Relaxed surfaces of Cr5B3 (I4/mcm)

Miller indices refer to the conventional cell with roughly a = 5.4 Å, c = 9.9 Å. A slab's termination, or an adsorbate's site, needn't be the most stable one. Unless it was free, the lattice is the bulk crystal's, which may come from another functional.

A (213) slab (48 B and 80 Cr atoms), relaxed in RPBE:
128
Lattice="6.3232 0 0 -1.599 23.982 0 0 0 22.1671" pbc="T T F"
Cr -1.368 23.94 7.292
B 0.603 5.791 7.814
B 2.944 17.764 7.821
Cr 2.357 4.595 7.92
B 4.314 7.882 7.869
B 1.173 8.883 7.865
Cr 4.699 16.571 7.932
B 0.343 19.859 7.877
B 3.543 20.82 7.866
Cr 3.958 0.352 8.024
B 3.489 22.533 8.031
Cr 0.088 3.754 8.135
Cr -0.073 12.362 8.077
Cr 1.542 1.72 8.17
B 5.645 1.691 8.201
Cr 3.109 9.65 8.219
B 1.142 10.573 8.184
Cr 3.889 13.706 8.218
Cr 2.433 15.726 8.154
Cr -0.853 21.65 8.179
Cr 4.701 5.763 8.276
Cr 2.306 7.1 8.347
B 1.679 13.696 8.342
Cr 0.723 17.74 8.288
Cr 5.514 9.65 8.39
Cr 4.666 19.055 8.356
Cr 1.556 21.632 8.369
Cr 3.956 3.026 8.615
B 0.38 23.513 8.598
B 4.356 11.517 8.653
Cr -0.028 15.012 8.656
Cr -0.07 7.492 8.901
Cr 2.283 19.472 8.905
Cr 2.34 11.94 9.439
B 1.982 3.358 9.642
Cr 4.707 23.941 9.558
B 4.312 15.342 9.664
B 4.602 1.312 9.751
B 5.152 4.354 9.821
B 0.64 13.301 9.784
B 1.171 16.343 9.84
Cr 0.793 5.267 9.97
Cr 3.932 7.912 9.968
Cr 1.536 9.239 9.993
Cr 0.004 11.226 10.043
Cr 3.133 17.247 9.984
Cr -0.023 19.895 9.98
Cr 3.899 21.226 9.996
Cr 2.379 23.206 10.028
Cr 2.414 1.193 10.197
Cr 4.75 13.198 10.197
Cr -0.017 2.532 10.256
Cr 3.167 5.196 10.272
B 5.142 6.117 10.314
Cr 2.322 14.541 10.313
Cr -0.809 17.175 10.284
B 1.166 18.106 10.329
B 5.691 9.115 10.384
B 1.732 21.1 10.377
B 1.974 7.071 10.637
Cr 3.976 10.462 10.629
B 4.328 19.073 10.605
Cr 0.014 22.455 10.611
Cr 3.959 2.955 11.059
Cr 0.002 14.949 11.108
Cr -0.015 7.442 11.538
B 1.987 10.833 11.53
Cr 2.348 19.431 11.556
B 4.358 22.813 11.562
B 4.594 8.789 11.783
B 0.63 20.786 11.79
B 1.197 23.78 11.838
Cr 4.77 0.729 11.883
Cr 1.639 3.363 11.854
B 5.142 11.787 11.853
Cr 0.794 12.708 11.895
Cr 3.978 15.372 11.911
Cr 5.535 4.706 11.97
Cr 1.547 16.712 11.97
Cr 3.957 6.678 12.124
Cr -0.017 18.68 12.139
Cr 0.828 0.657 12.183
Cr 2.425 8.665 12.174
Cr 0.029 9.992 12.199
Cr 3.168 12.637 12.197
Cr 4.786 20.66 12.172
Cr 2.386 21.991 12.188
B 2.79 1.561 12.327
B 5.132 13.55 12.346
B 3.322 4.603 12.383
B -0.641 16.592 12.416
B 5.972 2.563 12.503
B 1.979 14.547 12.526
Cr 3.979 17.945 12.609
Cr 1.621 5.964 12.728
Cr 4.031 10.412 13.266
Cr 0.079 22.414 13.262
Cr 3.989 2.892 13.512
B -0.395 6.387 13.514
Cr 0.005 14.879 13.552
B 1.982 18.373 13.569
B 2.283 4.208 13.825
Cr 4.771 8.254 13.777
Cr 1.655 10.804 13.82
Cr 0.806 20.254 13.798
Cr 4.019 22.831 13.811
Cr 3.238 0.164 13.879
Cr 0.072 4.198 13.949
Cr 0.852 8.254 13.948
Cr -0.74 12.141 13.891
Cr 1.529 2.178 14.013
B 2.819 7.331 13.984
Cr 3.873 14.151 14.032
Cr 2.419 16.184 13.997
B 4.639 16.213 13.966
Cr 3.215 20.236 13.988
Cr 4.035 5.542 14.09
Cr 0.003 17.552 14.143
B -1.127 19.353 14.136
Cr 5.585 1.333 14.235
Cr 1.604 13.309 14.247
B 1.017 0.14 14.346
B 2.788 9.021 14.302
B -0.353 10.023 14.298
B -1.181 21.066 14.302
B 2.02 22.027 14.29
B 3.358 12.114 14.353
Cr 3.73 17.946 14.875

A (213) slab with N added as an adsorbate (48 B, 80 Cr and 1 N atoms), relaxed in RPBE with the first 69 atoms held:
129
Lattice="6.3232 0 0 -1.599 23.982 0 0 0 22.1671" pbc="T T F"
Cr -1.368 23.94 6.042
B 0.603 5.791 6.564
B 4.314 7.882 6.619
B 1.173 8.883 6.615
B 2.944 17.764 6.571
B 0.343 19.859 6.627
B 3.543 20.82 6.616
Cr 2.357 4.595 6.67
Cr 4.699 16.571 6.682
Cr 3.958 0.352 6.774
Cr -0.073 12.362 6.827
B 3.489 22.533 6.781
Cr 1.542 1.72 6.92
Cr 0.088 3.754 6.885
B 1.142 10.573 6.934
Cr 2.433 15.726 6.904
Cr -0.853 21.65 6.929
B 5.645 1.691 6.951
Cr 4.701 5.763 7.026
Cr 3.109 9.65 6.969
Cr 3.889 13.706 6.968
Cr 0.723 17.74 7.038
Cr 2.306 7.1 7.097
Cr 5.514 9.65 7.14
B 1.679 13.696 7.092
Cr 4.666 19.055 7.106
Cr 1.556 21.632 7.119
B 0.38 23.513 7.348
Cr 3.956 3.026 7.365
B 4.356 11.517 7.403
Cr -0.028 15.012 7.406
Cr -0.07 7.492 7.651
Cr 2.283 19.472 7.655
Cr 2.34 11.94 8.189
Cr 4.707 23.941 8.308
B 1.982 3.358 8.392
B 4.312 15.342 8.414
B 4.602 1.312 8.501
B 0.64 13.301 8.534
B 5.152 4.354 8.571
B 1.171 16.343 8.59
Cr 0.793 5.267 8.72
Cr 3.932 7.912 8.718
Cr 1.536 9.239 8.743
Cr 3.133 17.247 8.734
Cr -0.023 19.895 8.73
Cr 3.899 21.226 8.746
Cr 0.004 11.226 8.793
Cr 2.379 23.206 8.778
Cr 2.414 1.193 8.947
Cr 4.75 13.198 8.947
Cr -0.017 2.532 9.006
Cr 3.167 5.196 9.022
Cr -0.809 17.175 9.034
B 5.142 6.117 9.064
B 5.691 9.115 9.134
Cr 2.322 14.541 9.063
B 1.166 18.106 9.079
B 1.732 21.1 9.127
B 1.974 7.071 9.387
Cr 3.976 10.462 9.379
B 4.328 19.073 9.355
Cr 0.014 22.455 9.361
Cr 3.959 2.955 9.809
Cr 0.002 14.949 9.858
Cr -0.015 7.442 10.288
B 1.987 10.833 10.28
Cr 2.348 19.431 10.306
B 4.358 22.813 10.312
B 4.595 8.793 10.534
B 0.628 20.781 10.535
Cr 4.769 0.723 10.641
Cr 1.635 3.35 10.629
B 5.142 11.788 10.603
Cr 0.794 12.709 10.645
B 1.197 23.776 10.59
Cr 5.543 4.708 10.716
Cr 3.977 15.371 10.66
Cr 1.546 16.712 10.72
Cr 3.959 6.689 10.867
Cr 2.427 8.669 10.922
Cr 0.03 9.994 10.949
Cr 3.168 12.638 10.947
Cr -0.023 18.676 10.887
Cr 4.781 20.66 10.919
Cr 2.381 21.986 10.938
Cr 0.834 0.666 10.973
B 2.78 1.561 11.056
B 3.31 4.632 11.099
B 5.132 13.551 11.096
B -0.642 16.59 11.165
B 5.96 2.546 11.286
B 1.978 14.545 11.275
Cr 3.975 17.943 11.357
Cr 1.615 5.973 11.475
Cr 4.032 10.416 12.015
Cr 0.062 22.397 11.982
Cr 3.992 2.994 12.275
B -0.386 6.383 12.277
Cr 0.003 14.879 12.303
B 1.976 18.368 12.318
B 2.27 4.232 12.541
Cr 4.773 8.256 12.528
Cr 0.792 20.247 12.542
Cr 4.016 22.842 12.547
Cr 1.656 10.809 12.57
Cr -0.739 12.144 12.641
Cr 3.248 0.12 12.673
Cr 0.092 4.168 12.683
B 2.817 7.338 12.731
Cr 0.852 8.262 12.696
Cr 2.417 16.181 12.746
B 4.636 16.213 12.716
Cr 3.21 20.221 12.738
Cr 4.04 5.559 12.81
Cr 3.874 14.151 12.783
Cr 1.761 2.132 12.924
Cr -0.001 17.55 12.893
B -1.134 19.349 12.892
B -0.353 10.028 13.049
Cr 1.603 13.31 12.997
B -1.193 21.063 13.046
B 2.006 21.998 13.029
B 1.001 0.135 13.077
Cr 5.569 1.314 13.067
B 2.789 9.026 13.051
B 3.359 12.115 13.105
N 3.691 1.696 13.591
Cr 3.724 17.946 13.627

A (102) slab (24 B and 40 Cr atoms), relaxed in RPBE:
64
Lattice="5.4656 0 0 0 14.8216 0 0 0 20.7058" pbc="T T F"
B 2.019 3.83 7.117
B 3.446 11.24 7.117
Cr 1.721 1.648 7.3
Cr 3.744 9.059 7.3
Cr 5.447 3.468 7.637
Cr 1.045 5.675 7.592
Cr 0.018 10.878 7.637
Cr 4.42 13.086 7.592
B 3.367 2.923 7.688
B 2.728 7.136 7.694
B 2.098 10.334 7.688
B 2.737 14.547 7.694
Cr 4.442 1.074 7.807
Cr 1.023 8.485 7.807
Cr 3.562 5.059 8.107
Cr 1.904 12.47 8.107
B 0.586 1.833 8.986
Cr 4.527 7.067 8.954
B 4.88 9.244 8.986
Cr 0.939 14.478 8.954
Cr 1.783 3.683 9.295
Cr 3.683 11.093 9.295
Cr 2.726 1.383 9.385
B 5.446 5.054 9.423
Cr 2.74 8.794 9.385
B 0.019 12.465 9.423
Cr 1.779 6.438 9.584
Cr 3.687 13.848 9.584
B 4.809 0.881 9.876
Cr 4.511 3.053 9.859
B 0.656 8.292 9.876
Cr 0.955 10.463 9.859
Cr 3.688 5.071 10.847
B 3.389 7.243 10.829
Cr 1.778 12.482 10.847
B 2.077 14.654 10.829
Cr 0.954 1.686 11.122
Cr 4.512 9.097 11.122
B 2.752 3.07 11.282
Cr 0.007 6.741 11.321
B 2.713 10.481 11.282
Cr 5.458 14.152 11.321
Cr 0.95 4.441 11.411
Cr 4.516 11.852 11.411
B 2.147 6.291 11.719
B 3.318 13.702 11.719
Cr 3.672 1.057 11.751
Cr 1.794 8.468 11.751
Cr 4.636 3.065 12.598
Cr 0.829 10.476 12.598
Cr 3.756 7.05 12.899
Cr 1.709 14.461 12.899
B 0.004 0.988 13.012
B 4.831 5.2 13.017
B 5.461 8.399 13.012
B 0.635 12.611 13.017
Cr 1.688 2.448 13.114
Cr 2.751 4.656 13.069
Cr 3.778 9.859 13.114
Cr 2.715 12.067 13.069
Cr 1.012 6.476 13.406
Cr 4.454 13.887 13.406
B 0.713 4.294 13.588
B 4.752 11.705 13.588

A (102) slab with N added as an adsorbate (24 B, 40 Cr and 1 N atoms), relaxed in RPBE with the first 32 atoms held:
65
Lattice="5.4656 0 0 0 14.8216 0 0 0 20.7058" pbc="T T F"
B 2.019 3.83 5.867
B 3.446 11.24 5.867
Cr 1.721 1.648 6.05
Cr 3.744 9.059 6.05
Cr 1.045 5.675 6.342
Cr 4.42 13.086 6.342
B 3.367 2.923 6.438
Cr 5.447 3.468 6.387
B 2.728 7.136 6.444
B 2.098 10.334 6.438
Cr 0.018 10.878 6.387
B 2.737 14.547 6.444
Cr 4.442 1.074 6.557
Cr 1.023 8.485 6.557
Cr 3.562 5.059 6.857
Cr 1.904 12.47 6.857
B 0.586 1.833 7.736
Cr 4.527 7.067 7.704
B 4.88 9.244 7.736
Cr 0.939 14.478 7.704
Cr 1.783 3.683 8.045
Cr 3.683 11.093 8.045
Cr 2.726 1.383 8.135
Cr 2.74 8.794 8.135
B 5.446 5.054 8.173
B 0.019 12.465 8.173
Cr 1.779 6.438 8.334
Cr 3.687 13.848 8.334
B 4.809 0.881 8.626
Cr 4.511 3.053 8.609
B 0.656 8.292 8.626
Cr 0.955 10.463 8.609
Cr 3.698 5.064 9.603
B 3.396 7.241 9.583
Cr 1.751 12.488 9.614
B 2.058 14.645 9.582
Cr 0.949 1.686 9.838
Cr 4.512 9.099 9.88
B 2.755 3.063 10.039
B 2.702 10.483 10.046
Cr 5.429 14.141 10.041
Cr 0.018 6.736 10.078
Cr 0.957 4.42 10.18
Cr 4.505 11.861 10.164
B 3.311 13.671 10.431
Cr 3.656 1.048 10.506
B 2.16 6.292 10.475
Cr 1.798 8.471 10.502
Cr 4.697 3.093 11.342
Cr 0.805 10.499 11.359
B 0.088 1.001 11.656
Cr 3.78 7.04 11.655
B 0.591 12.661 11.748
Cr 1.744 14.505 11.697
Cr 2.778 4.65 11.809
B 4.862 5.19 11.818
B 0.008 8.408 11.772
Cr 2.696 12.095 11.819
Cr 3.787 9.878 11.875
Cr 1.89 2.342 11.962
Cr 1.026 6.467 12.163
Cr 4.314 14.04 12.177
B 0.762 4.246 12.341
B 4.729 11.75 12.335
N 3.037 0.824 12.412

A (102) slab with N added as an adsorbate (24 B, 40 Cr and 1 N atoms), relaxed in RPBE with the first 32 atoms held:
65
Lattice="5.4656 0 0 0 14.8216 0 0 0 20.7058" pbc="T T F"
B 2.019 3.83 5.867
B 3.446 11.24 5.867
Cr 1.721 1.648 6.05
Cr 3.744 9.059 6.05
Cr 1.045 5.675 6.342
Cr 4.42 13.086 6.342
B 3.367 2.923 6.438
Cr 5.447 3.468 6.387
B 2.728 7.136 6.444
B 2.098 10.334 6.438
Cr 0.018 10.878 6.387
B 2.737 14.547 6.444
Cr 4.442 1.074 6.557
Cr 1.023 8.485 6.557
Cr 3.562 5.059 6.857
Cr 1.904 12.47 6.857
B 0.586 1.833 7.736
Cr 4.527 7.067 7.704
B 4.88 9.244 7.736
Cr 0.939 14.478 7.704
Cr 1.783 3.683 8.045
Cr 3.683 11.093 8.045
Cr 2.726 1.383 8.135
Cr 2.74 8.794 8.135
B 5.446 5.054 8.173
B 0.019 12.465 8.173
Cr 1.779 6.438 8.334
Cr 3.687 13.848 8.334
B 4.809 0.881 8.626
Cr 4.511 3.053 8.609
B 0.656 8.292 8.626
Cr 0.955 10.463 8.609
Cr 3.687 5.067 9.597
B 3.392 7.238 9.578
Cr 1.769 12.48 9.632
B 2.076 14.647 9.607
Cr 0.953 1.675 9.871
Cr 4.513 9.094 9.876
B 2.752 3.066 10.039
B 2.711 10.481 10.044
Cr 5.456 14.165 10.035
Cr 0.008 6.732 10.066
Cr 0.947 4.442 10.16
Cr 4.497 11.865 10.151
Cr 3.683 1.054 10.457
B 2.15 6.287 10.472
Cr 1.801 8.461 10.492
B 3.335 13.702 10.47
Cr 0.829 10.465 11.326
Cr 4.639 3.057 11.35
Cr 3.763 7.055 11.647
B 0.595 12.625 11.593
B 0.013 0.959 11.729
Cr 2.745 4.645 11.818
B 4.823 5.197 11.764
B 0.005 8.402 11.767
Cr 1.75 14.448 11.774
Cr 1.66 2.459 11.872
Cr 3.782 9.853 11.862
Cr 2.728 12.119 11.942
Cr 1.006 6.473 12.151
Cr 4.386 13.896 12.24
B 0.705 4.298 12.344
B 4.806 11.668 12.274
N 2.785 13.669 13.084

A (213) slab with O added as an adsorbate (48 B, 80 Cr and 1 O atoms), relaxed in RPBE with the first 69 atoms held:
129
Lattice="6.3232 0 0 -1.599 23.982 0 0 0 22.1671" pbc="T T F"
Cr -1.368 23.94 6.042
B 0.603 5.791 6.564
B 4.314 7.882 6.619
B 1.173 8.883 6.615
B 2.944 17.764 6.571
B 0.343 19.859 6.627
B 3.543 20.82 6.616
Cr 2.357 4.595 6.67
Cr 4.699 16.571 6.682
Cr 3.958 0.352 6.774
Cr -0.073 12.362 6.827
B 3.489 22.533 6.781
Cr 1.542 1.72 6.92
Cr 0.088 3.754 6.885
B 1.142 10.573 6.934
Cr 2.433 15.726 6.904
Cr -0.853 21.65 6.929
B 5.645 1.691 6.951
Cr 4.701 5.763 7.026
Cr 3.109 9.65 6.969
Cr 3.889 13.706 6.968
Cr 0.723 17.74 7.038
Cr 2.306 7.1 7.097
Cr 5.514 9.65 7.14
B 1.679 13.696 7.092
Cr 4.666 19.055 7.106
Cr 1.556 21.632 7.119
B 0.38 23.513 7.348
Cr 3.956 3.026 7.365
B 4.356 11.517 7.403
Cr -0.028 15.012 7.406
Cr -0.07 7.492 7.651
Cr 2.283 19.472 7.655
Cr 2.34 11.94 8.189
Cr 4.707 23.941 8.308
B 1.982 3.358 8.392
B 4.312 15.342 8.414
B 4.602 1.312 8.501
B 0.64 13.301 8.534
B 5.152 4.354 8.571
B 1.171 16.343 8.59
Cr 0.793 5.267 8.72
Cr 3.932 7.912 8.718
Cr 1.536 9.239 8.743
Cr 3.133 17.247 8.734
Cr -0.023 19.895 8.73
Cr 3.899 21.226 8.746
Cr 0.004 11.226 8.793
Cr 2.379 23.206 8.778
Cr 2.414 1.193 8.947
Cr 4.75 13.198 8.947
Cr -0.017 2.532 9.006
Cr 3.167 5.196 9.022
Cr -0.809 17.175 9.034
B 5.142 6.117 9.064
B 5.691 9.115 9.134
Cr 2.322 14.541 9.063
B 1.166 18.106 9.079
B 1.732 21.1 9.127
B 1.974 7.071 9.387
Cr 3.976 10.462 9.379
B 4.328 19.073 9.355
Cr 0.014 22.455 9.361
Cr 3.959 2.955 9.809
Cr 0.002 14.949 9.858
Cr -0.015 7.442 10.288
B 1.987 10.833 10.28
Cr 2.348 19.431 10.306
B 4.358 22.813 10.312
B 4.591 8.794 10.528
B 0.631 20.786 10.54
Cr 4.762 0.74 10.644
Cr 1.641 3.36 10.598
B 5.141 11.783 10.605
Cr 0.794 12.706 10.647
B 1.197 23.779 10.585
Cr 5.533 4.712 10.712
Cr 3.978 15.37 10.662
Cr 1.548 16.71 10.722
Cr 0.833 0.654 10.929
Cr 3.952 6.69 10.856
Cr 2.418 8.658 10.925
Cr 3.168 12.633 10.949
Cr -0.018 18.68 10.891
Cr 4.785 20.665 10.922
Cr 2.385 21.992 10.937
Cr 0.031 9.987 10.951
B 2.79 1.561 11.072
B 3.319 4.613 11.143
B 5.133 13.547 11.098
B 5.967 2.555 11.245
B -0.641 16.591 11.166
B 1.979 14.543 11.276
Cr 3.978 17.946 11.359
Cr 1.64 5.969 11.459
Cr 4.027 10.401 12.02
Cr 0.082 22.411 12.007
B -0.404 6.377 12.208
Cr 3.943 2.936 12.323
Cr 0.004 14.876 12.303
B 1.979 18.374 12.319
B 2.189 4.228 12.528
Cr 4.766 8.234 12.507
Cr 3.233 0.168 12.628
Cr 1.659 10.792 12.576
Cr -0.74 12.132 12.642
Cr 0.804 20.26 12.551
Cr 4.027 22.861 12.555
Cr 1.521 2.175 12.74
B 2.825 7.298 12.741
Cr 0.849 8.234 12.688
Cr 2.418 16.181 12.746
B 4.638 16.212 12.716
Cr 3.214 20.235 12.738
Cr 0.048 4.124 12.765
Cr 3.872 14.146 12.783
Cr 4.061 5.463 12.907
Cr 0.001 17.553 12.893
B -1.128 19.357 12.89
Cr 5.597 1.285 12.997
B -0.357 10.006 13.045
Cr 1.601 13.301 12.995
B 2.025 22.034 13.038
B 1.035 0.138 13.1
B 2.789 8.991 13.054
B 3.357 12.107 13.105
B -1.185 21.071 13.05
Cr 3.726 17.948 13.622
O 4.826 3.93 13.785

A (213) slab with O added as an adsorbate (48 B, 80 Cr and 1 O atoms), relaxed in RPBE with the first 69 atoms held:
129
Lattice="6.3232 0 0 -1.599 23.982 0 0 0 22.1671" pbc="T T F"
Cr -1.368 23.94 6.042
B 0.603 5.791 6.564
B 4.314 7.882 6.619
B 1.173 8.883 6.615
B 2.944 17.764 6.571
B 0.343 19.859 6.627
B 3.543 20.82 6.616
Cr 2.357 4.595 6.67
Cr 4.699 16.571 6.682
Cr 3.958 0.352 6.774
Cr -0.073 12.362 6.827
B 3.489 22.533 6.781
Cr 1.542 1.72 6.92
Cr 0.088 3.754 6.885
B 1.142 10.573 6.934
Cr 2.433 15.726 6.904
Cr -0.853 21.65 6.929
B 5.645 1.691 6.951
Cr 4.701 5.763 7.026
Cr 3.109 9.65 6.969
Cr 3.889 13.706 6.968
Cr 0.723 17.74 7.038
Cr 2.306 7.1 7.097
Cr 5.514 9.65 7.14
B 1.679 13.696 7.092
Cr 4.666 19.055 7.106
Cr 1.556 21.632 7.119
B 0.38 23.513 7.348
Cr 3.956 3.026 7.365
B 4.356 11.517 7.403
Cr -0.028 15.012 7.406
Cr -0.07 7.492 7.651
Cr 2.283 19.472 7.655
Cr 2.34 11.94 8.189
Cr 4.707 23.941 8.308
B 1.982 3.358 8.392
B 4.312 15.342 8.414
B 4.602 1.312 8.501
B 0.64 13.301 8.534
B 5.152 4.354 8.571
B 1.171 16.343 8.59
Cr 0.793 5.267 8.72
Cr 3.932 7.912 8.718
Cr 1.536 9.239 8.743
Cr 3.133 17.247 8.734
Cr -0.023 19.895 8.73
Cr 3.899 21.226 8.746
Cr 0.004 11.226 8.793
Cr 2.379 23.206 8.778
Cr 2.414 1.193 8.947
Cr 4.75 13.198 8.947
Cr -0.017 2.532 9.006
Cr 3.167 5.196 9.022
Cr -0.809 17.175 9.034
B 5.142 6.117 9.064
B 5.691 9.115 9.134
Cr 2.322 14.541 9.063
B 1.166 18.106 9.079
B 1.732 21.1 9.127
B 1.974 7.071 9.387
Cr 3.976 10.462 9.379
B 4.328 19.073 9.355
Cr 0.014 22.455 9.361
Cr 3.959 2.955 9.809
Cr 0.002 14.949 9.858
Cr -0.015 7.442 10.288
B 1.987 10.833 10.28
Cr 2.348 19.431 10.306
B 4.358 22.813 10.312
B 4.595 8.791 10.534
B 0.629 20.785 10.539
Cr 4.768 0.723 10.629
Cr 1.633 3.353 10.625
B 5.143 11.787 10.603
Cr 0.795 12.708 10.645
B 1.194 23.774 10.593
Cr 5.539 4.705 10.716
Cr 3.977 15.371 10.66
Cr 1.547 16.711 10.721
Cr 3.961 6.684 10.87
Cr 2.427 8.667 10.923
Cr 0.03 9.992 10.949
Cr 3.169 12.637 10.948
Cr -0.021 18.679 10.888
Cr 4.785 20.662 10.92
Cr 2.383 21.985 10.932
Cr 0.829 0.669 10.966
B 2.78 1.56 11.053
B 3.315 4.622 11.109
B 5.133 13.551 11.096
B -0.642 16.592 11.165
B 5.956 2.544 11.279
B 1.979 14.545 11.275
Cr 3.977 17.946 11.358
Cr 1.619 5.971 11.476
Cr 4.033 10.414 12.016
Cr 0.073 22.412 11.998
Cr 3.981 2.959 12.256
B -0.385 6.381 12.275
Cr 0.004 14.879 12.303
B 1.976 18.373 12.318
Cr 4.774 8.253 12.529
Cr 0.799 20.258 12.547
Cr 4.022 22.846 12.547
Cr 3.282 0.143 12.649
B 2.27 4.234 12.551
Cr 1.657 10.806 12.571
Cr -0.738 12.142 12.642
Cr 0.086 4.17 12.685
B 2.822 7.333 12.733
Cr 0.854 8.258 12.697
Cr 2.419 16.183 12.747
B 4.638 16.214 12.715
Cr 3.212 20.229 12.734
Cr 4.043 5.551 12.82
Cr 3.874 14.151 12.782
Cr 1.702 2.14 12.889
Cr 0 17.554 12.893
B -1.13 19.355 12.891
B -0.351 10.025 13.048
Cr 1.604 13.309 12.996
B -1.188 21.07 13.046
B 2.012 22.021 13.028
B 0.98 0.138 13.08
Cr 5.576 1.329 13.052
B 2.791 9.023 13.051
B 3.359 12.114 13.105
Cr 3.726 17.948 13.622
O 3.652 1.721 13.712

A (213) slab with CO added as an adsorbate (48 B, 1 C, 80 Cr and 1 O atoms), relaxed in RPBE with the first 69 atoms held:
130
Lattice="6.3232 0 0 -1.599 23.982 0 0 0 22.1671" pbc="T T F"
Cr -1.368 23.94 6.042
B 0.603 5.791 6.564
B 4.314 7.882 6.619
B 1.173 8.883 6.615
B 2.944 17.764 6.571
B 0.343 19.859 6.627
B 3.543 20.82 6.616
Cr 2.357 4.595 6.67
Cr 4.699 16.571 6.682
Cr 3.958 0.352 6.774
Cr -0.073 12.362 6.827
B 3.489 22.533 6.781
Cr 1.542 1.72 6.92
Cr 0.088 3.754 6.885
B 1.142 10.573 6.934
Cr 2.433 15.726 6.904
Cr -0.853 21.65 6.929
B 5.645 1.691 6.951
Cr 4.701 5.763 7.026
Cr 3.109 9.65 6.969
Cr 3.889 13.706 6.968
Cr 0.723 17.74 7.038
Cr 2.306 7.1 7.097
Cr 5.514 9.65 7.14
B 1.679 13.696 7.092
Cr 4.666 19.055 7.106
Cr 1.556 21.632 7.119
B 0.38 23.513 7.348
Cr 3.956 3.026 7.365
B 4.356 11.517 7.403
Cr -0.028 15.012 7.406
Cr -0.07 7.492 7.651
Cr 2.283 19.472 7.655
Cr 2.34 11.94 8.189
Cr 4.707 23.941 8.308
B 1.982 3.358 8.392
B 4.312 15.342 8.414
B 4.602 1.312 8.501
B 0.64 13.301 8.534
B 5.152 4.354 8.571
B 1.171 16.343 8.59
Cr 0.793 5.267 8.72
Cr 3.932 7.912 8.718
Cr 1.536 9.239 8.743
Cr 3.133 17.247 8.734
Cr -0.023 19.895 8.73
Cr 3.899 21.226 8.746
Cr 0.004 11.226 8.793
Cr 2.379 23.206 8.778
Cr 2.414 1.193 8.947
Cr 4.75 13.198 8.947
Cr -0.017 2.532 9.006
Cr 3.167 5.196 9.022
Cr -0.809 17.175 9.034
B 5.142 6.117 9.064
B 5.691 9.115 9.134
Cr 2.322 14.541 9.063
B 1.166 18.106 9.079
B 1.732 21.1 9.127
B 1.974 7.071 9.387
Cr 3.976 10.462 9.379
B 4.328 19.073 9.355
Cr 0.014 22.455 9.361
Cr 3.959 2.955 9.809
Cr 0.002 14.949 9.858
Cr -0.015 7.442 10.288
B 1.987 10.833 10.28
Cr 2.348 19.431 10.306
B 4.358 22.813 10.312
B 4.595 8.795 10.529
B 0.63 20.787 10.542
Cr 4.764 0.719 10.626
Cr 1.637 3.378 10.579
B 5.143 11.784 10.605
Cr 0.796 12.706 10.647
B 1.189 23.774 10.583
Cr 5.53 4.716 10.722
Cr 3.978 15.371 10.662
Cr 1.548 16.712 10.722
Cr 0.823 0.669 10.943
Cr 3.967 6.679 10.874
Cr 2.426 8.659 10.924
Cr 3.17 12.634 10.948
Cr -0.02 18.682 10.89
Cr 4.784 20.666 10.923
Cr 2.386 21.996 10.941
B 2.785 1.553 11.047
Cr 0.033 9.989 10.95
B 5.134 13.548 11.098
B 5.971 2.557 11.247
B 3.322 4.62 11.156
B -0.641 16.592 11.166
B 1.979 14.544 11.276
Cr 3.977 17.947 11.361
Cr 1.637 5.966 11.464
Cr 4.032 10.405 12.02
Cr 0.078 22.424 12.015
Cr 3.915 2.888 12.224
B -0.41 6.382 12.213
Cr 0.004 14.877 12.302
B 1.978 18.376 12.321
Cr 4.783 8.245 12.51
Cr 3.227 0.171 12.621
B 2.236 4.213 12.559
Cr 1.666 10.791 12.575
Cr -0.739 12.134 12.643
Cr 0.802 20.261 12.551
Cr 4.018 22.857 12.567
Cr 1.551 2.164 12.724
Cr 0.072 4.17 12.748
B 2.837 7.296 12.724
Cr 0.858 8.233 12.693
Cr 2.418 16.183 12.745
B 4.638 16.213 12.716
Cr 3.212 20.24 12.739
Cr 3.873 14.148 12.783
Cr -0.001 17.557 12.893
B -1.131 19.359 12.889
Cr 4.026 5.457 12.962
B -0.347 10.01 13.045
Cr 1.604 13.302 12.994
B -1.188 21.074 13.049
B 2.02 22.029 13.041
B 0.984 0.16 13.1
Cr 5.586 1.448 13.125
B 2.799 8.99 13.052
B 3.36 12.109 13.105
Cr 3.728 17.948 13.625
C 5.136 3.088 13.965
O 5.166 4.339 14.393
